Relaxed structures from a DFT study of Ti on Hf's site near the interface of amorphous HfO2 on amorphous SiO2

They can include metastable forms and reference structures, such as a clean host or a free molecule. Learned potentials proposed many of the starting structures, and made any amorphous part.

A periodic cell (Hf39O150Si35Ti), relaxed in r2SCAN:
225
Lattice="11 0 0 0 11 0 0 0 24.3671" pbc="T T T"
Ti 3.326 0.002 0.116
O 7.009 3.698 0.09
Hf 8.026 7.379 0.141
Si 7.964 2.375 0.188
O 1.313 3.203 0.539
O 0.631 8.809 0.455
O 6.986 1.256 0.926
Hf 4.26 7.664 0.914
O 1.744 0.229 1.09
O 9.294 2.806 1.062
Hf 10.616 4.627 1.139
O 6.182 8.048 1.246
O 8.982 8.714 1.409
Hf 10.827 10.453 1.352
O 8.749 5.811 1.452
Hf 7.236 10.076 1.5
O 3.945 0.855 1.768
O 8.983 0.142 1.97
Hf 2.179 2.048 2.104
O 3.196 9.027 2.129
O 0.678 5.833 2.289
O 3.464 6.58 2.449
O 4.148 3.317 2.53
O 0.174 1.31 2.722
Hf 5.65 1.927 2.687
O 5.765 10.764 2.906
O 7.375 2.985 2.959
O 0.228 9.128 2.952
Hf 9.251 1.87 3.081
O 9.832 4.102 3.217
Hf 7.931 4.953 3.179
Hf 1.738 7.661 3.229
O 7.558 9.17 3.337
O 1.482 3.386 3.435
Hf 9.372 8.299 3.405
Hf 3.685 10.39 3.488
O 6.013 5.477 3.614
Hf 4.05 5.055 3.675
O 2.518 0.951 3.903
Hf 0.414 4.988 4.323
O 8.356 6.662 4.286
O 8.182 0.603 4.356
O 10.938 7.098 4.396
O 5.397 1.652 4.636
O 2.233 5.943 4.589
O 2.685 8.732 4.633
Hf 6.647 10.13 4.852
Hf 1.172 1.971 5.061
O 10.057 2.288 5.124
O 4.652 10.157 5.207
O 3.902 3.846 5.325
O 9.338 9.089 5.312
O 7.682 4.408 5.42
O 6.166 8.184 5.443
O 4.527 6.264 5.573
O 0.33 0.144 5.685
Hf 6.595 6.233 5.654
O 1.304 3.873 5.836
O 10.207 5.281 6.013
Hf 9.238 0.294 6.053
Hf 9.883 7.291 6.209
Hf 4.148 8.346 6.158
Hf 4.508 2.188 6.354
Hf 9.116 3.589 6.549
O 2.476 1.626 6.625
Hf 2.794 5.137 6.589
O 7.326 10.624 6.689
O 8.084 6.784 7.038
O 8.427 1.798 7.128
O 0.504 8.009 7.141
Hf 0.868 10.048 7.231
O 2.813 9.702 7.385
O 4.929 0.542 7.537
O 3.2 6.995 7.471
O 5.975 2.872 7.592
O 9.838 10.291 7.757
O 3.467 3.668 7.942
O 5.121 8.731 7.911
O 0.04 3.02 7.99
O 1.292 5.488 8.03
O 5.856 5.753 8.083
Hf 6.817 0.955 8.225
O 8.83 4.233 8.446
Hf 1.863 2.228 8.521
O 0.925 0.442 8.685
Hf 1.712 7.391 8.814
Hf 7.818 6.019 8.927
Hf 4.066 10.32 8.961
Hf 5.148 3.995 9.241
Hf 10.849 4.609 9.212
O 9.817 6.475 9.249
Hf 4.938 7.345 9.343
O 3.367 1.259 9.501
O 8.472 1.106 9.637
O 0.456 8.919 9.59
O 6.146 10.432 9.591
O 3.221 8.466 9.682
Hf 10.13 10.781 9.727
O 6.977 7.579 9.81
O 3.819 5.769 9.93
O 5.997 2.186 10.049
O 6.917 4.611 10.184
O 1.415 3.519 10.265
O 1.097 6.249 10.502
Hf 8.002 2.891 10.574
O 9.094 9.255 10.657
O 9.863 3.695 10.875
Hf 10.428 7.649 10.894
O 4.024 3.627 11.012
Hf 7.089 9.336 10.998
O 10.865 0.898 11.131
O 5.161 8.31 11.292
O 3.927 10.567 11.251
Hf 4.218 1.655 11.389
Hf 2.617 5.049 11.45
Hf 0.29 2.614 11.887
O 8.99 6.628 11.913
Si 4.205 9.285 12.193
O 7.364 10.876 12.17
O 2.39 1.885 12.329
O 7.878 2.422 12.439
O 0.375 7.886 12.576
O 5.45 1.556 12.905
Si 7.015 1.178 13.047
O 1.044 4.346 12.973
O 3.501 5.902 13
O 7.282 8.207 12.997
O 2.94 8.682 12.994
Si 8.413 7.05 13.338
O 5.227 9.733 13.405
Si 1.865 1.431 13.832
O 0.336 1.91 13.769
O 1.999 10.859 13.983
Si 0.08 7.609 14.128
O 7.718 5.862 14.179
Si 6.175 8.669 14.158
O 9.657 4.168 14.271
O 9.476 7.793 14.318
Si 0.257 4.567 14.427
Si 4.331 6.041 14.372
O 5.37 7.307 14.419
Si 2.324 9.348 14.354
O 7.437 0.92 14.585
O 5.077 4.613 14.605
O 0.455 6.147 14.664
O 2.805 2.185 14.887
O 0.991 8.66 14.936
Si 8.416 4.765 15.157
O 7.042 9.388 15.319
O 3.419 9.306 15.538
O 3.469 6.294 15.741
O 7.231 3.816 15.764
O 0.706 3.879 15.818
Si 7.657 10.86 15.76
Si 5.611 3.917 15.976
O 4.948 2.463 16.282
O 9.207 10.912 16.253
Si 3.396 2.016 16.38
O 9.146 5.462 16.419
O 3.091 0.523 16.884
O 0.3 1.436 16.873
Si 3.362 9.952 17.016
O 6.833 0.309 17.07
Si 0.889 2.953 17.126
O 5.066 4.835 17.22
Si 4.192 6.215 17.2
O 2.494 2.93 17.375
Si 9.99 0.666 17.464
O 5.301 7.366 17.457
O 4.77 9.844 17.712
O 2.35 9.101 17.939
Si 8.93 5.74 17.988
O 9.13 1.827 18.236
O 7.608 6.575 18.203
Si 6.159 10.399 18.2
O 3.071 6.502 18.335
O 0.146 3.483 18.476
O 10.184 6.572 18.549
O 7.022 9.069 18.537
Si 6.439 7.557 18.591
O 10.319 10.578 18.621
O 8.698 4.358 18.782
Si 2.58 7.909 19.023
Si 9.67 3.117 19.069
O 5.914 0.279 19.512
O 1.198 7.658 19.752
Si 10.666 7.261 19.92
O 5.917 7.185 20.083
Si 9.82 10.22 20.126
O 3.639 8.415 20.156
O 9.84 8.613 20.277
O 8.33 10.753 20.445
Si 6.943 0.526 20.712
O 9.634 2.874 20.684
O 7.153 2.113 20.811
O 10.513 6.199 21.14
Si 4.696 7.591 21.068
O 10.794 10.972 21.175
Si 8.316 2.867 21.635
O 3.919 6.285 21.621
O 7.782 4.341 22.019
O 6.241 10.998 22.06
O 5.311 8.515 22.273
O 0.952 1.941 22.535
Si 0.382 0.402 22.608
O 1.085 7.571 22.633
O 2.594 4.141 22.743
O 5.173 4.265 22.694
Si 10.726 6.63 22.693
Si 3.852 5.2 22.834
O 1.673 10.358 22.851
O 8.492 2.052 23.042
Si 6.019 9.76 23.043
Si 6.666 4.648 23.167
O 9.438 7.445 23.184
Si 1.997 2.802 23.428
Si 1.56 8.819 23.537
O 6.752 6.179 23.583
O 10.861 5.368 23.716
O 3.189 1.706 23.785
O 7.404 9.36 23.801
O 10.432 0.172 23.869
O 3.127 8.825 23.965
O 3.858 6.044 24.203
O 5.131 10.301 24.318

A periodic cell (Hf39O150Si35Ti), relaxed in r2SCAN:
225
Lattice="11 0 0 0 11 0 0 0 24.3671" pbc="T T T"
O 4.043 5.686 0.027
O 7.064 3.666 0.08
Si 8.058 2.384 0.192
Hf 7.873 7.384 0.198
O 1.114 3.369 0.543
Ti 3.307 10.961 0.45
O 0.977 8.572 0.682
Hf 4.269 7.495 0.877
O 7.123 1.244 0.958
O 9.345 2.841 1.101
Hf 10.541 4.713 1.115
O 6.153 7.995 1.239
Hf 10.879 10.23 1.239
O 1.566 0.323 1.356
O 9.044 8.756 1.385
O 8.62 5.89 1.503
Hf 7.428 10.194 1.567
O 3.469 9.403 1.726
O 4.001 0.922 1.891
O 9.247 0.211 2.008
Hf 2.292 2.286 2.098
O 0.546 5.993 2.257
O 4.318 3.338 2.497
O 3.357 6.748 2.492
Hf 5.744 1.956 2.767
O 5.847 10.803 2.904
O 7.459 2.999 3.011
O 0.164 9.176 3.028
O 0.36 1.915 3.097
Hf 9.323 1.96 3.137
O 1.984 3.983 3.168
O 9.82 4.188 3.226
Hf 7.849 5.002 3.225
Hf 1.565 7.664 3.184
O 7.559 9.151 3.322
Hf 9.332 8.281 3.436
Hf 3.687 10.474 3.472
Hf 3.849 5.024 3.618
O 5.933 5.464 3.623
O 2.608 1.12 3.947
O 8.192 0.587 4.322
Hf 0.409 5.02 4.275
O 8.31 6.673 4.343
O 10.876 7.105 4.409
O 2.726 8.827 4.389
O 5.438 1.687 4.689
O 2.137 6.088 4.675
Hf 6.634 10.115 4.85
Hf 1.095 1.869 5.091
O 9.962 2.267 5.22
O 4.646 10.196 5.192
O 3.904 3.906 5.333
O 9.275 9.072 5.335
O 7.621 4.425 5.449
O 6.109 8.185 5.42
O 4.434 6.319 5.558
O 0.273 0.106 5.741
O 1.285 3.812 5.669
Hf 6.481 6.217 5.66
O 10.192 5.264 6.015
Hf 9.165 0.32 6.081
Hf 4.08 8.377 6.102
Hf 9.805 7.258 6.23
Hf 4.445 2.21 6.352
Hf 9.06 3.609 6.567
Hf 2.748 5.168 6.564
O 2.444 1.616 6.666
O 7.266 10.645 6.682
O 8.01 6.769 7.044
O 0.45 7.986 7.133
O 8.344 1.819 7.16
O 2.736 9.705 7.34
Hf 0.77 10.017 7.327
O 4.875 0.554 7.53
O 3.164 7.007 7.468
O 5.905 2.886 7.605
O 9.743 10.313 7.793
O 3.406 3.684 7.935
O 5.058 8.742 7.861
O 0.017 3.042 7.966
O 1.253 5.475 8.006
O 5.801 5.754 8.063
Hf 6.745 0.981 8.236
Hf 1.825 2.228 8.533
O 8.786 4.223 8.486
O 0.847 0.462 8.735
Hf 1.672 7.372 8.797
Hf 7.772 6.024 8.928
Hf 4.01 10.322 8.934
Hf 5.088 4.006 9.235
Hf 10.811 4.609 9.217
O 9.779 6.484 9.219
Hf 4.884 7.355 9.302
O 3.327 1.249 9.509
O 0.421 8.928 9.536
O 6.079 10.43 9.582
O 8.417 1.134 9.655
O 3.173 8.478 9.656
O 6.922 7.591 9.782
Hf 10.038 10.826 9.759
O 3.773 5.779 9.916
O 5.955 2.194 10.05
O 6.853 4.632 10.189
O 1.374 3.514 10.268
O 1.051 6.248 10.49
Hf 7.961 2.927 10.577
O 9.044 9.251 10.64
O 9.837 3.693 10.886
Hf 10.401 7.671 10.867
O 3.979 3.621 11.008
Hf 7.031 9.331 10.986
O 10.796 0.884 11.192
O 5.11 8.302 11.28
O 3.888 10.56 11.269
Hf 4.197 1.644 11.39
Hf 2.586 5.047 11.446
Hf 0.264 2.606 11.906
O 8.998 6.614 11.891
O 7.345 10.879 12.137
Si 4.181 9.278 12.206
O 2.368 1.87 12.332
O 7.841 2.433 12.438
O 0.349 7.965 12.543
O 5.43 1.537 12.908
Si 7 1.169 13.036
O 1.047 4.347 12.952
O 3.489 5.895 12.985
O 7.266 8.179 12.957
O 2.946 8.67 13.052
Si 8.413 7.041 13.312
O 5.234 9.716 13.4
Si 1.865 1.424 13.844
O 0.338 1.911 13.79
O 2.02 10.855 14.02
Si 0.067 7.652 14.093
Si 6.181 8.641 14.139
O 9.673 4.157 14.246
O 7.73 5.85 14.157
O 9.461 7.813 14.287
Si 0.263 4.593 14.4
Si 4.325 6.023 14.355
O 5.372 7.284 14.406
Si 2.338 9.347 14.411
O 7.46 0.883 14.559
O 5.068 4.591 14.58
O 0.44 6.177 14.592
O 2.817 2.171 14.893
O 0.98 8.667 14.945
Si 8.42 4.741 15.127
O 7.079 9.344 15.285
O 3.417 9.295 15.616
O 7.232 3.785 15.715
O 3.468 6.278 15.725
Si 7.67 10.824 15.739
O 0.752 3.942 15.791
Si 5.615 3.9 15.948
O 4.956 2.45 16.283
O 9.206 10.905 16.28
Si 3.403 1.998 16.388
O 9.145 5.418 16.401
O 0.295 1.497 16.795
O 3.086 0.513 16.917
O 6.788 0.242 17.013
Si 0.908 2.995 17.086
Si 3.356 9.941 17.102
O 5.102 4.841 17.187
Si 4.207 6.208 17.177
Si 10.032 0.695 17.441
O 2.507 2.939 17.362
O 5.292 7.387 17.428
O 4.731 9.874 17.877
Si 8.918 5.718 17.965
O 2.349 9.06 18.013
O 9.167 1.832 18.243
O 7.588 6.546 18.157
Si 6.186 10.381 18.219
O 3.1 6.459 18.33
O 0.166 3.52 18.435
O 10.173 6.563 18.5
Si 6.425 7.524 18.583
O 7.021 9.034 18.564
O 10.488 10.65 18.592
O 8.707 4.35 18.791
Si 9.713 3.131 19.063
Si 2.59 7.834 19.064
O 6.114 0.329 19.495
O 1.214 7.498 19.771
Si 10.648 7.237 19.88
O 5.883 7.088 20.048
Si 10.025 10.245 20.097
O 3.618 8.31 20.234
O 9.902 8.644 20.164
O 8.583 10.87 20.463
Si 7.146 0.565 20.689
O 9.763 2.906 20.684
O 7.298 2.156 20.819
O 10.332 6.24 21.121
Si 4.733 7.525 21.115
O 0.13 10.819 21.145
Si 8.457 2.894 21.655
O 4.013 6.238 21.785
O 6.448 0.014 22.015
O 7.899 4.354 22.052
O 5.465 8.522 22.186
Si 0.566 0.232 22.641
O 5.257 4.135 22.622
O 0.786 7.729 22.595
O 1.059 1.795 22.656
Si 10.466 6.752 22.658
O 2.619 4.076 22.77
Si 3.942 5.056 22.912
Si 5.983 9.838 22.975
O 8.644 2.07 23.064
Si 6.714 4.597 23.144
O 9.188 7.587 23.121
O 1.862 10.242 23.125
Si 1.938 2.83 23.561
O 6.729 6.132 23.563
Si 1.683 8.606 23.587
O 10.639 5.516 23.713
O 3.198 8.16 23.707
O 10.467 10.864 23.745
O 4.796 10.457 23.909
O 7.244 9.501 23.962
O 3.046 1.916 24.327

A periodic cell (Hf39O150Si35Ti, charge -3, net moment 1 μB), relaxed in r2SCAN:
225
Lattice="11 0 0 0 11 0 0 0 24.3671" pbc="T T T"
Si 8.163 2.385 0.045
Hf 7.945 7.383 0.03
O 7.268 1.132 0.533
O 1.213 3.388 0.563
O 0.67 8.948 0.586
O 9.385 2.85 1.03
O 8.861 5.862 1.069
Hf 4.452 7.481 1.127
O 1.935 0.394 1.203
Hf 10.664 4.784 1.175
O 6.375 6.639 1.423
O 8.585 8.675 1.501
Hf 0.009 10.615 1.544
O 4.192 1.252 1.599
Hf 7.232 10.305 1.583
O 5.163 9.304 1.815
Hf 2.306 2.297 2.047
O 9.106 0.216 2.071
O 0.588 6.017 2.44
O 3.985 3.562 2.51
Hf 7.522 5.221 2.499
O 3.379 6.775 2.636
O 2.507 9.186 2.64
O 7.277 3.132 2.732
O 0.246 1.453 2.859
Hf 3.83 10.532 2.851
O 6.023 0.327 2.968
Hf 5.521 2.273 3.006
O 10.905 9.121 3.05
Hf 9.268 2.08 3.072
O 9.594 4.37 3.057
O 1.477 3.632 3.41
Hf 1.46 7.754 3.489
Hf 9.117 8.307 3.474
O 7.485 9.46 3.528
O 5.782 5.226 3.689
O 2.757 1.238 3.802
Hf 3.743 5.134 3.771
O 7.964 6.603 3.933
O 8.282 0.892 4.44
Hf 0.142 4.945 4.417
O 10.581 7.039 4.565
O 1.997 5.978 4.765
O 4.361 10.065 4.752
O 5.523 1.725 4.934
Hf 1.214 2.054 4.922
O 10.136 2.811 4.948
Hf 6.365 10.386 4.872
O 2.009 8.67 5.262
O 3.823 3.868 5.394
Hf 6.492 6.29 5.403
O 6.01 8.319 5.411
O 9.288 9.026 5.427
O 4.397 6.352 5.547
O 0.229 0.312 5.563
O 1.25 3.868 5.905
O 7.361 4.468 5.876
Hf 9.195 0.11 6.027
Hf 4.024 8.414 6.124
O 10.069 5.29 6.246
Hf 4.421 2.255 6.497
Hf 8.94 3.576 6.539
Hf 9.823 7.31 6.474
O 2.44 1.62 6.604
Hf 2.682 5.159 6.656
Hf 1.049 9.872 6.746
O 7.274 10.577 6.677
O 7.89 6.85 6.986
O 8.507 1.694 7.108
O 2.919 9.832 7.314
O 0.493 7.972 7.366
O 4.947 0.502 7.463
O 3.151 7.027 7.555
O 9.967 10.118 7.667
O 5.981 2.802 7.755
O 5.07 8.71 7.891
O 3.429 3.651 7.998
O 10.994 2.929 8.089
O 1.24 5.466 8.116
Hf 6.86 0.901 8.199
O 5.615 5.687 8.292
O 1.046 0.207 8.469
Hf 1.757 2.075 8.494
O 8.752 4.142 8.516
Hf 7.661 5.936 8.816
Hf 4.036 10.372 8.941
Hf 1.716 7.334 8.992
Hf 10.764 4.566 9.199
O 9.657 6.47 9.158
Hf 5.118 3.901 9.283
Hf 4.829 7.362 9.314
O 3.387 1.297 9.522
O 6.126 10.401 9.549
O 8.44 1.039 9.619
Hf 10.32 10.57 9.575
O 3.164 8.623 9.676
O 6.902 7.495 9.807
O 0.444 8.826 9.831
O 3.41 6.034 10.019
O 5.961 2.12 10.187
O 6.883 4.535 10.206
O 1.387 3.494 10.281
Hf 7.995 2.815 10.54
O 0.836 6.138 10.577
O 9.027 9.199 10.566
O 0.02 0.907 10.841
O 9.828 3.657 10.903
Hf 10.268 7.54 10.899
Hf 7.056 9.299 10.92
O 3.997 3.687 11.028
O 5.118 8.316 11.291
O 3.947 10.618 11.309
Hf 4.253 1.68 11.424
Hf 2.481 5.01 11.448
Hf 0.264 2.544 11.805
O 8.924 6.523 12.028
Si 4.179 9.293 12.191
O 7.275 10.77 12.198
O 2.388 1.883 12.33
O 7.937 2.292 12.426
O 0.24 7.949 12.568
O 0.958 4.295 12.941
O 5.469 1.554 12.981
O 3.417 5.839 13.014
O 7.217 8.154 13.015
O 2.896 8.657 12.955
Si 7.024 1.104 13.059
Si 8.347 7.029 13.415
O 5.154 9.696 13.462
O 0.284 1.808 13.692
Si 1.827 1.389 13.789
O 1.983 10.82 13.977
Si 0.001 7.628 14.107
Si 6.113 8.619 14.163
O 9.598 4.123 14.28
O 7.666 5.864 14.303
Si 4.28 5.976 14.345
Si 2.299 9.304 14.327
Si 0.19 4.562 14.363
O 5.303 7.253 14.426
O 9.406 7.812 14.379
O 7.489 0.818 14.601
O 5.063 4.56 14.585
O 0.364 6.143 14.591
O 2.76 2.131 14.868
O 0.969 8.622 14.931
Si 8.392 4.724 15.196
O 6.998 9.307 15.343
O 3.404 9.254 15.509
O 0.742 3.893 15.723
O 3.398 6.191 15.708
O 7.208 3.764 15.79
Si 7.682 10.753 15.778
Si 5.583 3.852 15.95
O 4.929 2.388 16.246
Si 3.372 1.947 16.344
O 9.247 10.742 16.278
O 9.181 5.385 16.446
O 0.324 1.435 16.683
O 3.055 0.462 16.866
Si 0.894 2.943 17.004
Si 3.354 9.889 16.989
O 6.884 0.203 17.109
O 5.019 4.757 17.196
Si 4.111 6.113 17.162
O 2.487 2.894 17.324
Si 10.096 0.609 17.371
O 5.166 7.311 17.438
O 4.755 9.842 17.71
O 2.342 8.995 17.866
O 9.167 1.779 18.032
Si 8.844 5.663 17.995
O 7.457 6.418 18.06
Si 6.173 10.296 18.225
O 0.12 3.479 18.327
O 2.967 6.352 18.275
O 6.973 8.916 18.519
Si 6.342 7.427 18.55
O 10.685 10.691 18.583
O 8.623 4.248 18.725
O 10.006 6.529 18.663
Si 9.664 3.044 18.916
Si 2.534 7.788 18.942
O 5.989 0.12 19.585
O 1.151 7.554 19.651
O 5.845 7.007 20.027
Si 10.62 7.269 19.957
O 3.607 8.275 20.041
O 8.583 10.916 19.99
Si 10.063 10.301 20.052
O 9.915 8.705 20.181
O 9.691 2.749 20.502
Si 7.188 0.359 20.639
O 7.206 1.937 20.902
Si 4.638 7.486 21.017
O 10.51 6.34 21.258
O 10.895 10.932 21.282
Si 8.424 2.807 21.519
O 7.817 4.275 21.741
O 3.873 6.229 21.656
O 7.007 10.453 21.931
O 5.206 8.53 22.091
O 1.044 1.938 22.603
O 5.255 4.236 22.605
Si 0.487 0.402 22.732
O 1.142 7.786 22.693
O 2.655 4.113 22.783
Si 10.789 6.857 22.794
O 8.831 2.161 22.931
Si 6.779 4.66 22.943
Si 3.921 5.14 22.881
Si 5.886 9.774 22.866
O 1.825 10.403 23.011
O 6.902 6.233 23.129
O 9.491 7.697 23.229
O 4.838 10.901 23.289
Si 2.081 2.797 23.587
O 0.004 5.604 23.778
Si 1.726 8.865 23.765
O 10.546 0.214 24.004
O 6.746 9.164 24.118
Ti 3.337 0.473 24.212
O 7.216 3.753 24.255
O 4.014 5.923 24.272
O 3.235 8.617 24.259

A periodic cell (Hf39O150Si35Ti, charge -3, net moment 1 μB), relaxed in r2SCAN:
225
Lattice="11 0 0 0 11 0 0 0 24.3671" pbc="T T T"
Si 8.149 2.401 0.054
Hf 7.898 7.408 0.061
O 7.304 1.115 0.52
O 1.133 3.451 0.592
O 0.601 8.996 0.556
O 9.368 2.886 1.025
O 8.801 5.9 1.122
Hf 10.587 4.804 1.179
Hf 4.288 7.606 1.243
O 2.03 0.17 1.496
O 6.26 6.643 1.464
O 8.544 8.701 1.545
Hf 7.203 10.347 1.619
Hf 10.993 10.637 1.599
O 5.253 9.344 1.821
Hf 2.355 2.212 2.002
O 9.115 0.243 2.128
O 0.576 5.992 2.432
O 4.05 3.405 2.463
Hf 7.387 5.237 2.477
O 2.799 8.819 2.502
O 3.334 6.499 2.594
O 0.299 1.511 2.84
O 7.301 3.111 2.755
Hf 3.76 10.537 2.796
O 5.899 0.414 2.99
O 10.949 9.073 3.041
Hf 9.294 2.134 3.083
O 9.635 4.345 3.063
Hf 5.568 2.362 3.324
Hf 1.483 7.652 3.446
O 1.671 3.652 3.455
Hf 9.096 8.294 3.477
O 7.505 9.549 3.596
O 5.73 5.013 3.74
O 2.853 1.221 3.832
Hf 3.608 4.944 3.755
O 7.868 6.593 3.918
Hf 0.147 4.9 4.436
O 8.288 1.019 4.459
O 10.513 6.97 4.532
O 1.96 5.957 4.788
O 4.303 10.008 4.763
Hf 1.29 2.046 4.95
Hf 6.258 10.398 4.9
O 10.217 2.839 4.952
O 5.599 1.599 5.173
O 2 8.652 5.182
O 3.858 3.719 5.412
Hf 6.446 6.194 5.425
O 5.97 8.233 5.403
O 9.344 9.012 5.412
O 0.207 0.318 5.517
O 4.351 6.25 5.531
O 1.288 3.849 5.925
O 7.406 4.411 5.898
Hf 9.158 0.076 5.972
Hf 4.017 8.341 6.097
O 10.101 5.253 6.283
Hf 9.812 7.264 6.442
Hf 8.986 3.517 6.56
Hf 1.037 9.839 6.645
O 2.385 1.569 6.7
Hf 4.368 2.19 6.661
Hf 2.718 5.095 6.687
O 7.259 10.544 6.655
O 7.902 6.824 6.963
O 8.527 1.644 7.131
O 0.473 7.97 7.318
O 2.875 9.701 7.338
O 4.946 0.407 7.505
O 3.18 6.973 7.564
O 9.896 10.104 7.656
O 5.962 2.754 7.858
O 5.07 8.678 7.881
O 3.447 3.645 8.035
O 10.998 2.94 8.066
O 1.26 5.478 8.12
Hf 6.865 0.859 8.204
O 5.689 5.669 8.21
O 1.024 0.073 8.362
O 8.76 4.109 8.54
Hf 1.637 1.927 8.652
Hf 7.692 5.909 8.794
Hf 1.693 7.378 8.902
Hf 4.029 10.284 8.944
Hf 10.79 4.563 9.187
O 9.701 6.45 9.176
Hf 4.887 7.308 9.296
Hf 5.083 3.955 9.364
O 3.381 1.225 9.513
Hf 10.305 10.58 9.504
O 8.453 1.026 9.641
O 6.139 10.368 9.57
O 3.194 8.492 9.72
O 6.95 7.478 9.788
O 0.451 8.853 9.797
O 3.697 5.793 10.004
O 6.879 4.559 10.226
O 5.964 2.122 10.253
O 1.404 3.547 10.286
O 0.246 1.101 10.457
Hf 7.982 2.825 10.525
O 0.972 6.223 10.573
O 9.062 9.203 10.57
O 9.839 3.651 10.905
Hf 10.322 7.562 10.898
Hf 7.086 9.27 10.928
O 3.986 3.592 11.113
O 5.164 8.261 11.295
O 3.942 10.541 11.291
Hf 4.286 1.606 11.428
Hf 2.544 5.005 11.434
Hf 0.286 2.549 11.772
O 8.996 6.532 12.047
Si 4.205 9.229 12.184
O 7.315 10.749 12.203
O 2.386 1.804 12.299
O 7.954 2.281 12.412
O 0.238 8.055 12.575
O 0.985 4.235 12.932
O 5.487 1.499 13.001
O 3.441 5.845 13.008
O 7.255 8.145 13.024
O 2.933 8.598 12.973
Si 7.053 1.087 13.053
Si 8.389 7.026 13.425
O 5.178 9.671 13.444
O 0.256 1.693 13.6
Si 1.815 1.327 13.751
O 2.005 10.769 13.977
Si 0.019 7.649 14.099
Si 6.145 8.614 14.164
O 9.617 4.101 14.279
Si 0.205 4.556 14.338
O 7.7 5.855 14.298
Si 4.306 5.978 14.338
Si 2.339 9.26 14.337
O 5.338 7.246 14.43
O 9.43 7.812 14.408
O 0.384 6.139 14.495
O 7.541 0.821 14.594
O 5.088 4.563 14.571
O 2.704 2.115 14.841
O 1.015 8.581 14.961
Si 8.416 4.715 15.198
O 7.016 9.319 15.344
O 3.446 9.237 15.518
O 0.757 3.925 15.714
O 3.413 6.189 15.694
O 7.223 3.766 15.796
Si 7.69 10.768 15.786
Si 5.593 3.854 15.939
O 4.909 2.398 16.205
Si 3.353 1.948 16.306
O 9.24 10.758 16.334
O 9.222 5.386 16.436
O 0.301 1.482 16.659
O 3.043 0.462 16.834
Si 0.895 2.975 16.997
Si 3.352 9.894 16.987
O 6.85 0.24 17.084
Si 4.127 6.123 17.147
O 5.035 4.765 17.184
O 2.489 2.9 17.303
Si 10.094 0.665 17.389
O 5.172 7.334 17.406
O 4.737 9.864 17.737
O 2.329 9 17.856
O 9.162 1.845 18.034
Si 8.868 5.723 17.972
O 7.469 6.459 17.985
Si 6.166 10.325 18.211
O 0.133 3.511 18.331
O 2.99 6.366 18.267
Si 6.36 7.462 18.502
O 6.989 8.951 18.467
O 9.999 6.629 18.646
O 10.738 10.799 18.614
O 8.65 4.328 18.738
Si 9.667 3.104 18.924
Si 2.552 7.8 18.935
O 5.991 0.127 19.584
O 1.186 7.532 19.67
O 8.589 10.95 19.918
O 5.883 7.053 19.988
Si 10.637 7.329 19.955
O 3.638 8.32 20.009
Si 10.084 10.391 20.064
O 10.001 8.793 20.197
O 9.66 2.816 20.512
Si 7.207 0.364 20.615
O 7.197 1.936 20.9
Si 4.678 7.537 20.981
O 10.82 0.065 21.334
O 10.464 6.405 21.253
Si 8.382 2.844 21.522
O 3.898 6.277 21.594
O 7.704 4.28 21.746
O 7.094 10.426 21.892
O 5.251 8.557 22.074
O 1.075 2.049 22.58
O 5.163 4.314 22.733
O 1.118 7.801 22.711
Si 0.478 0.528 22.759
O 2.564 4.299 22.798
Si 10.738 6.89 22.802
Si 5.971 9.783 22.85
O 8.818 2.213 22.931
Si 3.867 5.293 22.899
Si 6.718 4.678 22.988
O 1.757 10.473 22.997
O 6.889 6.247 23.161
O 9.448 7.733 23.259
O 4.956 10.917 23.302
Si 1.925 3.034 23.572
Si 1.655 8.943 23.738
O 10.927 5.614 23.758
O 10.623 0.405 24.097
O 6.81 9.197 24.115
O 3.895 6.179 24.222
O 3.201 8.871 24.236
Ti 3.442 0.148 24.334
O 3.052 2.111 24.3
O 7.185 3.763 24.282
